Relaxed structures from a DFT study of an O vacancy holding one H in amorphous In-Ga-Zn oxide (In:Ga:Zn = 10:1:1)

They can include metastable forms and reference structures, such as a clean host or a free molecule. Learned potentials proposed many of the starting structures, and made any amorphous part.

A periodic cell (Ga6HIn60O104Zn6, charge +1), relaxed in r2SCAN:
177
Lattice="13.4252 0 0 0 13.4252 0 0 0 13.4252" pbc="T T T"
O 6.383 10.48 0.062
In 10.324 3.314 0.226
O 11.46 12.459 0.155
O 5.921 0.288 0.311
O 12.287 3.972 0.328
In 0.363 2.483 0.501
O 0.726 6.328 0.603
O 1.903 0.385 0.702
In 9.021 6.11 0.734
O 9.862 1.404 0.821
O 3.256 9.288 0.924
In 2.555 7.208 1.024
O 10.983 6.892 1.13
In 3.938 13.208 1.187
In 6.198 2.207 1.297
In 7.152 12.268 1.254
O 0.981 11.027 1.426
O 3.693 5.489 1.585
In 5.671 5.945 1.622
O 4.183 1.919 1.674
In 12.364 10.598 1.692
O 9.286 4.353 1.836
In 12.784 5.325 1.813
O 10.412 9.745 1.766
In 11.155 0.255 1.948
In 2.98 3.566 1.881
In 5.362 9.8 1.957
O 12.979 1.349 2.078
O 0.96 3.747 2.214
O 5.363 11.964 2.345
O 6.19 4.123 2.468
H 7.957 6.655 2.508
O 8.723 12.388 2.575
In 0.922 13.118 2.555
O 5.537 7.698 2.671
O 7.325 9.682 2.833
In 2.233 10.019 2.816
O 7.426 1.749 2.892
O 2.789 12.186 2.882
O 2.211 7.772 3.007
In 11.111 7.945 2.961
O 12.378 12.281 2.95
O 12.785 9.141 3.177
In 8.117 3.692 3.385
Ga 7.515 7.943 3.43
In 9.189 10.471 3.393
O 12.55 6.458 3.522
O 11.841 3.777 3.733
O 4.227 9.842 3.773
O 10.574 0.806 3.939
O 1.705 1.202 3.855
In 0.183 2.624 3.901
In 8.526 0.474 4.064
O 9.399 8.351 4.072
Zn 5.258 4.097 4.225
O 3.486 3.393 4.275
In 3.888 7.798 4.366
In 0.557 7.922 4.476
In 4.105 12.004 4.464
O 1.681 9.669 4.786
O 4.647 0.652 4.942
Ga 3.119 1.675 4.935
Zn 10.843 2.587 4.887
O 4.513 5.793 4.923
O 10.189 11.416 4.928
O 8.896 2.643 5.081
O 0.797 4.235 5.132
In 11.712 12.806 5.081
O 6.926 4.472 5.192
O 7.054 7.614 5.188
In 12.388 5.241 5.276
O 0.218 12.382 5.396
In 2.601 5.004 5.606
O 2.254 7.101 5.683
O 12.51 1.483 5.802
O 7.942 13.167 5.872
O 8.053 9.971 6.021
O 5.403 11.504 5.979
O 13.066 7.019 6.138
In 6.089 9.573 6.287
O 2.723 12.207 6.277
Ga 7.849 3.393 6.43
In 5.973 6.237 6.404
O 4.631 8.116 6.406
In 8.874 8.116 6.37
In 1.066 10.718 6.406
In 6.046 0.279 6.471
O 11.169 4.039 6.512
O 10.485 6.877 6.46
O 2.224 1.839 6.561
In 9.105 11.557 6.734
In 0.961 0.222 6.873
O 12.752 9.643 6.954
Ga 11.895 8.043 7.221
O 6.741 2.169 7.253
O 10.913 12.403 7.479
In 12.216 2.58 7.582
O 8.587 4.57 7.607
In 2.766 7.847 7.576
O 2.751 5.081 7.715
In 3.95 11.365 7.77
O 7.16 7.451 7.852
O 0.177 4.08 7.978
In 10.493 5.444 7.99
O 10.235 9.154 7.951
O 2.391 9.861 7.998
O 5.725 4.921 8.181
Zn 12.07 10.987 8.168
O 0.451 12.018 8.157
In 1.961 3.033 8.306
O 5.29 13.019 8.266
O 5.699 10.148 8.356
O 8.42 11.891 8.718
O 0.333 1.502 8.753
O 12.193 7.009 8.789
O 10.818 1.699 8.917
O 3.8 2.365 8.938
In 5.905 2.861 9.063
In 0.51 5.69 9.1
In 7.595 5.709 9.091
O 4.164 7.348 9.21
Zn 6.574 11.791 9.159
In 9.908 13.223 9.191
In 3.988 5.247 9.446
O 1.501 7.505 9.375
In 6.001 8.447 9.538
O 9.453 6.574 9.639
O 11.033 4.28 9.671
O 3.206 11.977 9.684
In 4.042 0.436 9.831
In 1.348 11.061 9.787
In 9.765 8.728 9.917
O 12.684 10.246 9.989
O 7.655 3.779 10.155
In 9.552 2.876 10.273
O 2.093 4.482 10.325
O 5.842 1.287 10.393
In 12.454 1.4 10.458
In 13.149 8.237 10.523
O 7.748 9.049 10.625
O 8.793 0.873 10.739
O 6.48 6.482 10.72
O 11.375 12.977 10.727
In 3.094 8.104 10.897
O 4.816 4.024 10.956
In 11.012 5.799 11.106
O 13.191 6.044 11.118
O 6.327 11.854 11.109
O 4.79 9.298 11.207
O 11.184 7.879 11.338
O 1.549 9.422 11.328
O 2.985 1.1 11.479
Zn 3.183 3.019 11.509
O 10.032 10.289 11.587
O 10.907 2.254 11.781
In 12.081 11.303 11.826
O 0.872 12.025 11.764
In 6.983 0.638 11.904
In 6.627 4.431 11.913
In 8.019 10.72 11.934
Zn 7.44 7.485 11.994
O 0.209 1.434 12.118
Ga 5.064 10.88 12.116
Ga 1.61 0.232 12.298
In 1.357 5.313 12.292
O 9.631 4.933 12.436
O 2.942 6.723 12.384
In 10.128 0.285 12.456
O 7.123 2.671 12.92
O 3.676 11.771 12.925
O 8.346 12.586 12.893
O 2.138 3.529 13.148
O 12.521 9.727 13.147
In 1.929 10.565 13.069
In 10.647 8.746 13.232
O 8.693 7.999 13.261
O 6.915 5.868 13.421

A periodic cell (Ga6HIn60O104Zn6, charge +1), relaxed in HSE06:
177
Lattice="13.4252 0 0 0 13.4252 0 0 0 13.4252" pbc="T T T"
O 6.921 5.856 0.003
O 6.406 10.447 0.047
O 11.446 12.489 0.161
O 5.932 0.302 0.338
In 10.298 3.329 0.257
O 12.239 4.039 0.345
In 0.298 2.581 0.418
O 0.796 6.409 0.486
O 1.98 0.335 0.694
In 9.034 6.109 0.71
O 9.903 1.421 0.862
O 3.31 9.288 0.923
In 2.63 7.24 0.983
O 10.999 6.914 1.122
In 7.137 12.237 1.239
In 3.968 13.18 1.182
In 6.222 2.217 1.323
O 3.764 5.501 1.437
O 1.017 10.97 1.413
In 3.014 3.603 1.478
O 4.194 1.973 1.635
In 12.79 5.53 1.641
In 5.735 5.93 1.676
In 12.403 10.58 1.716
O 9.265 4.379 1.845
O 10.435 9.756 1.777
In 11.272 0.303 1.921
O 13.075 1.394 2.012
O 1.054 3.833 2.047
In 5.369 9.775 1.957
O 5.356 11.921 2.3
O 6.186 4.113 2.526
H 7.956 6.639 2.528
O 8.654 12.368 2.591
In 0.999 13.166 2.557
O 5.553 7.692 2.668
O 7.326 9.674 2.834
In 2.255 10.015 2.818
O 7.453 1.784 2.904
O 2.812 12.185 2.886
O 12.475 12.304 2.917
O 2.235 7.748 2.981
In 11.094 7.939 2.978
O 12.774 9.091 3.157
In 8.138 3.713 3.426
Ga 7.531 7.949 3.449
In 9.188 10.476 3.36
O 12.528 6.405 3.467
In 0.337 2.766 3.719
O 11.901 3.64 3.829
O 4.223 9.819 3.766
O 10.619 0.758 3.898
O 1.707 1.249 3.898
In 8.565 0.488 4.02
O 9.399 8.37 4.063
Zn 5.259 4.024 4.288
In 3.895 7.791 4.361
In 0.57 7.894 4.445
In 4.116 11.954 4.487
O 1.606 9.668 4.744
O 3.612 3.304 4.814
O 4.553 5.817 4.875
O 10.164 11.407 4.918
O 4.6 0.584 4.999
Zn 10.916 2.476 4.994
O 0.884 4.292 5.041
In 11.7 12.748 5.032
Ga 3.057 1.58 5.129
O 8.946 2.654 5.089
O 6.971 4.475 5.21
In 12.438 5.18 5.24
O 7.085 7.637 5.208
O 0.187 12.429 5.457
In 2.667 5.021 5.643
O 2.275 7.115 5.699
O 7.964 13.23 5.833
O 5.509 11.51 5.941
O 12.251 1.362 6.14
O 13.034 6.993 6.056
O 8.067 9.979 6.128
O 2.791 12.004 6.182
In 6.097 9.585 6.296
Ga 7.875 3.377 6.442
In 6.002 6.237 6.373
O 4.654 8.121 6.391
In 8.873 8.151 6.418
In 1.07 10.75 6.387
In 6.061 0.262 6.455
O 11.181 4.117 6.54
O 10.461 6.934 6.479
O 2.093 1.617 6.72
In 9.068 11.633 6.72
O 12.785 9.617 6.933
In 0.544 0.296 7.043
Ga 11.923 8.027 7.188
O 6.744 2.164 7.263
O 8.592 4.556 7.633
In 2.789 7.898 7.561
O 10.863 12.327 7.568
O 2.723 5.073 7.731
In 12.07 2.7 7.766
In 3.935 11.353 7.757
O 0.188 4.081 7.936
O 7.17 7.438 7.864
In 10.468 5.492 7.981
O 10.303 9.161 8.032
O 2.365 9.863 8.027
O 5.729 4.925 8.155
Zn 12.002 10.871 8.184
O 0.4 11.984 8.186
O 5.249 13.023 8.234
In 1.933 3.013 8.27
O 5.667 10.14 8.356
O 12.224 6.987 8.748
O 8.342 11.977 8.685
O 0.206 1.569 8.883
O 10.712 1.683 9.001
O 3.758 2.398 8.984
In 0.549 5.698 9.035
In 5.892 2.858 9.055
In 7.59 5.696 9.093
O 4.171 7.363 9.184
Zn 6.521 11.799 9.158
In 9.867 13.202 9.233
In 4 5.271 9.398
O 1.508 7.512 9.365
In 6.019 8.443 9.524
O 11.014 4.256 9.636
O 9.457 6.56 9.647
O 3.178 11.983 9.649
In 4.009 0.429 9.791
In 1.334 11.056 9.791
In 9.771 8.707 9.952
O 12.689 10.223 10.029
O 7.635 3.779 10.173
In 9.511 2.876 10.32
O 2.104 4.528 10.277
O 5.8 1.282 10.386
In 12.379 1.372 10.544
In 13.146 8.216 10.479
O 7.754 9.045 10.628
O 6.494 6.482 10.715
O 8.76 0.876 10.812
O 11.317 12.963 10.778
O 4.819 4.051 10.904
In 3.108 8.143 10.853
In 11.027 5.78 11.076
O 13.195 6.03 11.061
O 6.329 11.849 11.113
O 4.816 9.287 11.188
Zn 3.164 3 11.317
O 11.2 7.857 11.345
O 1.571 9.432 11.332
O 2.931 1.088 11.421
O 10.019 10.274 11.607
O 10.874 2.267 11.823
In 12.083 11.309 11.848
O 0.869 12.022 11.773
In 6.937 0.65 11.908
In 6.587 4.45 11.909
In 8.017 10.729 11.921
Zn 7.418 7.501 12.01
Ga 5.086 10.852 12.114
O 0.17 1.391 12.174
In 1.425 5.395 12.176
Ga 1.606 0.227 12.31
O 2.999 6.766 12.332
O 9.668 4.937 12.435
In 10.077 0.283 12.504
O 7.06 2.692 12.921
O 3.705 11.75 12.907
O 8.317 12.576 12.904
O 2.091 3.545 12.968
In 1.96 10.572 13.059
In 10.642 8.766 13.23
O 12.488 9.752 13.17
O 8.715 7.978 13.26

A periodic cell (Ga6HIn60O104Zn6, net moment 1 μB), relaxed in r2SCAN:
177
Lattice="13.4252 0 0 0 13.4252 0 0 0 13.4252" pbc="T T T"
In 10.4 3.282 0.193
O 11.462 12.437 0.18
O 5.85 0.348 0.284
O 12.354 3.969 0.314
O 0.786 6.428 0.529
In 0.401 2.445 0.57
In 9.017 6.068 0.642
O 1.866 0.43 0.742
O 9.926 1.393 0.877
O 3.26 9.315 0.895
In 2.642 7.238 0.998
O 11.005 6.858 1.079
In 3.95 13.267 1.179
In 6.239 2.304 1.385
O 0.991 11.035 1.437
In 7.236 12.697 1.525
O 3.691 5.493 1.58
O 4.177 1.96 1.672
O 9.336 4.312 1.709
In 12.85 5.438 1.679
In 5.705 5.86 1.669
O 10.431 9.681 1.748
In 12.395 10.531 1.679
In 5.412 9.865 1.889
In 11.093 0.149 2.04
In 2.992 3.584 2.006
O 12.926 1.334 2.175
O 0.93 3.768 2.239
O 5.409 11.984 2.331
H 7.906 6.656 2.401
O 6.178 4.068 2.516
O 5.521 7.713 2.56
O 9.024 12.41 2.628
In 0.923 13.123 2.628
O 7.21 1.066 2.71
O 7.329 9.702 2.828
In 2.292 10.046 2.8
O 2.823 12.225 2.867
O 2.212 7.797 2.986
In 11.075 7.862 2.952
O 12.386 12.183 2.968
O 12.738 9.057 3.153
Ga 7.418 7.924 3.325
In 9.204 10.429 3.331
O 12.508 6.353 3.496
O 4.268 9.849 3.745
In 9.504 4.345 3.753
O 1.708 1.263 3.869
In 0.122 2.632 3.912
O 11.595 3.668 3.915
O 9.322 8.246 4
In 8.585 0.617 4.122
O 10.677 0.657 4.157
O 3.537 3.386 4.345
Zn 5.384 4.072 4.268
In 3.9 7.8 4.322
In 4.173 12.033 4.436
In 0.553 7.958 4.471
O 1.611 9.745 4.73
O 4.49 5.822 4.842
O 4.661 0.674 4.999
Ga 3.111 1.668 5.005
O 0.799 4.28 5.033
O 10.239 11.027 5.009
O 8.943 2.669 5.07
O 6.909 7.637 5.091
In 11.692 12.438 5.078
Zn 10.929 2.313 5.252
In 12.429 5.251 5.337
O 0.236 12.525 5.384
O 6.806 4.558 5.473
In 2.622 5.014 5.574
O 2.213 7.117 5.674
O 5.506 11.541 5.934
O 8.029 13.131 5.867
O 12.613 1.712 6.052
O 12.971 7.103 6.092
In 8.731 7.991 6.163
O 8.029 9.883 6.184
O 2.812 12.141 6.196
In 6.041 9.579 6.256
Ga 7.856 3.42 6.44
In 5.873 6.223 6.437
O 4.578 8.132 6.394
In 1.117 10.831 6.388
In 6.117 0.242 6.472
O 2.206 1.81 6.628
O 11.151 4.17 6.59
O 10.429 7.042 6.562
In 9.118 11.482 6.765
O 12.808 9.723 6.883
In 0.713 0.396 6.961
O 6.842 2.112 7.276
Ga 11.885 8.167 7.252
O 10.915 12.419 7.428
In 2.739 7.887 7.561
O 8.633 4.515 7.699
O 2.872 5.076 7.665
In 12.178 2.832 7.835
O 7.128 7.403 7.806
In 3.964 11.401 7.766
O 0.276 4.226 7.861
In 10.462 5.564 8.033
O 2.376 9.906 8.01
O 10.472 9.388 8.147
Zn 12.003 10.932 8.196
O 0.422 12.098 8.153
In 2.013 3.104 8.306
O 5.725 4.891 8.277
O 5.685 10.161 8.336
O 5.323 13.025 8.28
O 8.423 11.898 8.723
O 12.195 7.044 8.782
O 0.305 1.659 8.877
O 3.833 2.391 8.947
O 10.779 1.708 8.962
In 5.938 2.846 9.032
In 0.505 5.745 9.127
In 7.58 5.711 9.109
O 4.147 7.357 9.175
Zn 6.585 11.771 9.199
In 9.896 13.233 9.185
O 1.486 7.559 9.364
In 4.008 5.262 9.495
In 5.993 8.463 9.523
O 11.096 4.28 9.639
O 9.437 6.615 9.67
O 3.187 12.031 9.66
In 4.051 0.469 9.832
In 1.34 11.102 9.768
In 9.738 8.802 9.968
O 12.72 10.291 10.017
O 7.651 3.787 10.194
In 9.539 2.892 10.305
O 2.08 4.527 10.283
O 5.837 1.333 10.424
In 12.441 1.367 10.534
In 13.157 8.286 10.566
O 7.725 9.101 10.643
O 6.44 6.54 10.694
O 11.348 12.964 10.742
O 8.784 0.851 10.788
In 3.085 8.129 10.863
O 4.77 4.058 11.058
In 11.039 5.824 11.088
O 13.206 6.078 11.139
O 4.729 9.371 11.104
O 6.336 11.881 11.141
O 11.188 7.905 11.333
O 1.546 9.439 11.332
O 2.976 1.101 11.494
Zn 3.235 2.997 11.625
O 9.996 10.316 11.685
O 10.895 2.23 11.792
O 0.868 12.043 11.772
In 6.954 0.63 11.939
In 6.61 4.38 11.95
In 12.087 11.316 11.853
Zn 7.374 7.519 12.003
In 7.971 10.721 12.095
Ga 5.037 10.892 12.106
O 0.192 1.415 12.186
Ga 1.614 0.233 12.33
In 1.414 5.318 12.27
O 2.998 6.731 12.343
O 9.675 4.889 12.361
In 10.091 0.252 12.507
O 3.651 11.805 12.919
O 7.174 2.66 12.968
O 8.299 12.611 13.037
O 12.546 9.702 13.127
In 1.926 10.576 13.067
O 2.126 3.546 13.174
O 8.698 7.97 13.229
In 10.643 8.744 13.223
O 6.906 5.852 13.402
O 6.298 10.313 13.402

A periodic cell (Ga6HIn60O104Zn6, net moment 1 μB), relaxed in HSE06:
177
Lattice="13.4252 0 0 0 13.4252 0 0 0 13.4252" pbc="T T T"
O 6.919 5.848 0.002
In 10.375 3.291 0.207
O 11.44 12.47 0.174
O 5.848 0.375 0.283
O 12.312 4 0.344
In 0.338 2.496 0.502
O 0.822 6.432 0.496
In 9.034 6.068 0.631
O 1.929 0.4 0.725
O 9.944 1.407 0.9
O 3.275 9.312 0.893
In 2.662 7.267 0.975
O 11.014 6.881 1.093
In 3.976 13.244 1.162
In 6.231 2.326 1.387
O 3.751 5.53 1.446
O 1.022 11.003 1.433
In 7.241 12.735 1.525
O 4.17 1.99 1.645
In 3.013 3.632 1.573
In 12.821 5.534 1.61
O 9.357 4.339 1.73
In 5.755 5.867 1.716
In 12.438 10.507 1.714
O 10.463 9.689 1.764
In 5.44 9.854 1.871
In 11.158 0.171 2.014
O 12.986 1.357 2.118
O 1.019 3.796 2.115
O 5.434 11.964 2.267
H 7.939 6.654 2.442
O 6.103 4.057 2.542
O 5.562 7.717 2.572
O 9.015 12.433 2.612
In 0.988 13.163 2.603
O 7.215 1.095 2.696
O 7.352 9.713 2.817
In 2.313 10.047 2.8
O 2.854 12.23 2.864
O 12.46 12.207 2.945
O 2.234 7.785 2.98
In 11.07 7.858 2.977
O 12.738 9.021 3.159
Ga 7.441 7.948 3.34
In 9.218 10.462 3.281
O 12.485 6.315 3.475
O 4.273 9.839 3.707
In 0.231 2.727 3.763
In 9.599 4.347 3.767
O 1.681 1.265 3.939
O 11.678 3.608 3.938
O 9.341 8.294 4.013
O 10.708 0.648 4.106
In 8.62 0.656 4.075
Zn 5.364 4.018 4.326
In 3.906 7.811 4.327
In 4.199 11.987 4.441
In 0.575 7.95 4.467
O 1.577 9.749 4.704
O 3.638 3.319 4.812
O 4.512 5.851 4.824
O 4.606 0.603 5.036
O 0.848 4.282 5.007
O 10.195 11.091 4.982
In 11.705 12.425 5.027
O 8.981 2.692 5.054
O 6.952 7.7 5.115
Ga 3.06 1.603 5.151
Zn 10.972 2.278 5.257
In 12.477 5.221 5.339
O 6.85 4.592 5.451
O 0.2 12.521 5.485
In 2.666 5.02 5.61
O 2.234 7.122 5.692
O 8.033 13.221 5.822
O 5.628 11.541 5.856
O 12.967 7.092 6.05
O 2.885 11.949 6.149
In 8.769 8.045 6.167
O 12.415 1.62 6.307
In 6.074 9.6 6.279
In 6.11 0.237 6.45
Ga 7.859 3.427 6.423
In 5.918 6.242 6.398
O 4.601 8.161 6.375
O 8.062 9.894 6.383
In 1.113 10.819 6.394
O 11.169 4.221 6.596
O 10.428 7.067 6.573
In 9.076 11.598 6.725
O 2.122 1.617 6.766
O 12.818 9.703 6.882
In 0.488 0.386 7.112
O 6.809 2.131 7.247
Ga 11.908 8.146 7.254
O 10.881 12.381 7.49
In 2.769 7.909 7.554
O 8.627 4.507 7.703
O 2.795 5.077 7.702
O 7.113 7.383 7.823
In 3.945 11.362 7.793
In 12.078 2.884 7.945
O 0.251 4.188 7.878
In 10.434 5.58 8.016
O 2.354 9.885 8.045
O 10.542 9.33 8.227
Zn 11.979 10.884 8.213
O 0.407 12.046 8.203
O 5.274 13.014 8.237
In 1.969 3.062 8.275
O 5.719 4.882 8.252
O 5.66 10.159 8.343
O 8.354 12.016 8.669
O 12.229 7.01 8.764
O 0.226 1.68 8.976
O 10.704 1.703 9.029
O 3.788 2.428 8.998
In 5.924 2.848 9.015
In 0.546 5.736 9.083
In 7.571 5.697 9.105
O 4.154 7.351 9.159
Zn 6.549 11.79 9.196
In 9.875 13.226 9.216
In 4.004 5.261 9.446
O 1.492 7.551 9.359
In 6.006 8.449 9.508
O 11.053 4.269 9.624
O 9.439 6.599 9.668
O 3.165 12.031 9.651
In 4.026 0.463 9.79
In 1.332 11.086 9.802
In 9.737 8.773 9.999
O 12.722 10.275 10.066
O 7.632 3.784 10.203
In 9.501 2.885 10.344
O 2.084 4.534 10.277
O 5.825 1.303 10.372
In 13.144 8.264 10.511
In 12.385 1.347 10.59
O 7.726 9.093 10.64
O 6.469 6.527 10.708
In 3.082 8.145 10.827
O 11.306 12.953 10.778
O 8.757 0.853 10.852
O 4.767 4.085 11.015
In 11.041 5.817 11.06
O 13.202 6.062 11.096
O 4.732 9.355 11.065
O 6.337 11.866 11.146
O 11.2 7.887 11.346
O 1.554 9.437 11.34
O 2.941 1.092 11.439
Zn 3.176 3 11.411
O 9.976 10.301 11.707
O 10.868 2.239 11.822
O 0.87 12.036 11.793
In 6.912 0.653 11.932
In 6.572 4.425 11.936
In 12.08 11.317 11.876
Zn 7.352 7.55 12.031
In 7.964 10.724 12.093
Ga 5.048 10.851 12.091
O 0.169 1.379 12.214
In 1.432 5.379 12.204
Ga 1.617 0.229 12.328
O 2.991 6.773 12.314
O 9.706 4.899 12.369
In 10.046 0.251 12.538
O 3.679 11.775 12.906
O 7.103 2.699 12.957
O 2.087 3.55 13.032
O 8.264 12.604 13.049
In 1.95 10.575 13.063
O 8.723 7.953 13.235
In 10.646 8.756 13.231
O 12.517 9.728 13.163
O 6.301 10.212 13.358

A periodic cell (Ga6HIn60O104Zn6, charge -1), relaxed in r2SCAN:
177
Lattice="13.4252 0 0 0 13.4252 0 0 0 13.4252" pbc="T T T"
In 10.403 3.272 0.229
O 11.464 12.432 0.18
O 5.857 0.338 0.281
O 12.366 3.959 0.308
O 0.789 6.423 0.525
In 0.418 2.441 0.559
In 9.029 6.033 0.629
O 1.881 0.416 0.732
O 9.911 1.373 0.879
O 3.255 9.319 0.893
In 2.638 7.242 0.999
O 11.017 6.848 1.075
In 3.957 13.264 1.175
In 6.248 2.304 1.385
O 0.98 11.027 1.445
In 7.244 12.7 1.539
O 3.69 5.504 1.573
O 4.182 1.952 1.659
O 9.345 4.308 1.712
In 12.863 5.417 1.682
In 5.707 5.879 1.661
O 10.418 9.668 1.745
In 12.382 10.517 1.704
In 5.398 9.872 1.879
In 11.095 0.148 2.041
In 3.02 3.589 2.008
O 12.942 1.318 2.14
O 0.959 3.76 2.229
H 7.854 6.712 2.344
O 5.405 11.984 2.324
O 6.12 4.071 2.497
O 5.487 7.733 2.544
O 9.029 12.423 2.633
In 0.921 13.116 2.615
O 7.184 1.058 2.722
O 7.317 9.731 2.824
In 2.289 10.05 2.805
O 2.823 12.223 2.865
O 2.204 7.809 2.984
In 11.053 7.815 2.97
O 12.386 12.184 2.977
O 12.683 9.06 3.192
Ga 7.4 7.948 3.301
In 9.211 10.443 3.329
O 12.579 6.369 3.482
O 4.261 9.856 3.746
In 9.541 4.616 3.812
O 1.704 1.246 3.874
In 0.139 2.629 3.896
O 11.687 3.668 3.89
O 9.3 8.283 3.991
In 8.594 0.682 4.126
O 10.687 0.684 4.135
O 3.532 3.373 4.344
Zn 5.376 4.061 4.267
In 3.892 7.808 4.321
In 4.181 12.028 4.435
In 0.538 7.961 4.474
O 1.595 9.748 4.728
O 4.475 5.829 4.825
O 4.658 0.666 5.006
Ga 3.105 1.658 5.011
O 10.248 11.045 5.009
O 8.943 2.67 5.07
O 0.817 4.263 5.056
O 6.878 7.64 5.064
In 11.681 12.488 5.093
Zn 10.914 2.381 5.203
In 12.434 5.241 5.309
O 0.23 12.523 5.4
O 6.74 4.53 5.516
In 2.624 5.021 5.571
O 2.205 7.126 5.677
O 8.032 13.112 5.836
O 5.522 11.531 5.929
O 12.562 1.679 6.075
O 12.949 7.096 6.09
In 8.708 7.942 6.112
O 8.046 9.85 6.237
O 2.826 12.113 6.184
In 6.053 9.571 6.261
Ga 7.873 3.416 6.416
In 5.848 6.215 6.439
O 4.571 8.137 6.394
In 1.116 10.835 6.39
In 6.136 0.235 6.464
O 2.201 1.788 6.636
O 11.164 4.176 6.593
O 10.42 7.087 6.615
In 9.122 11.48 6.758
O 12.83 9.717 6.908
In 0.676 0.403 6.976
O 6.863 2.099 7.275
Ga 11.889 8.174 7.269
O 10.916 12.429 7.431
In 2.735 7.887 7.563
O 8.626 4.531 7.682
O 2.876 5.074 7.663
In 12.164 2.824 7.835
O 7.107 7.391 7.793
In 3.969 11.393 7.763
O 0.276 4.209 7.876
In 10.459 5.561 8.025
O 2.378 9.905 8.021
O 10.515 9.427 8.195
Zn 12.005 10.937 8.209
O 0.425 12.097 8.164
In 2.014 3.098 8.3
O 5.72 4.884 8.293
O 5.686 10.158 8.339
O 5.325 13.021 8.27
O 8.416 11.918 8.711
O 12.206 7.048 8.797
O 0.303 1.653 8.883
O 3.838 2.395 8.945
O 10.777 1.714 8.99
In 5.953 2.839 9.015
In 0.504 5.738 9.129
In 7.58 5.71 9.102
O 4.147 7.351 9.171
Zn 6.585 11.768 9.197
In 9.893 13.243 9.184
O 1.49 7.552 9.365
In 4.006 5.255 9.5
In 5.995 8.455 9.519
O 11.097 4.283 9.635
O 9.435 6.618 9.671
O 3.193 12.032 9.658
In 4.059 0.47 9.819
In 1.347 11.097 9.773
In 9.743 8.8 9.978
O 12.735 10.292 10.035
O 7.654 3.785 10.191
In 9.55 2.907 10.35
O 2.083 4.526 10.282
O 5.845 1.331 10.415
In 12.439 1.357 10.54
In 13.159 8.281 10.562
O 7.725 9.101 10.642
O 6.439 6.544 10.684
O 11.345 12.953 10.743
O 8.787 0.853 10.803
In 3.087 8.123 10.86
O 4.766 4.06 11.072
In 11.044 5.823 11.087
O 13.212 6.072 11.142
O 4.726 9.371 11.091
O 6.336 11.878 11.138
O 11.196 7.901 11.34
O 1.551 9.432 11.338
O 2.999 1.091 11.493
Zn 3.244 2.987 11.627
O 9.997 10.306 11.7
O 10.911 2.218 11.817
O 0.874 12.038 11.774
In 6.954 0.623 11.938
In 6.611 4.369 11.946
In 12.086 11.307 11.863
Zn 7.38 7.506 11.998
In 7.971 10.712 12.101
Ga 5.034 10.887 12.098
O 0.218 1.415 12.17
Ga 1.63 0.225 12.322
O 9.678 4.855 12.33
In 1.423 5.314 12.27
O 3.005 6.731 12.344
In 10.09 0.243 12.512
O 3.651 11.797 12.915
O 7.169 2.65 12.962
O 8.297 12.597 13.041
O 12.553 9.699 13.144
In 1.917 10.573 13.072
O 2.139 3.543 13.167
O 8.713 7.936 13.216
In 10.653 8.727 13.236
O 6.901 5.846 13.39
O 6.29 10.291 13.39
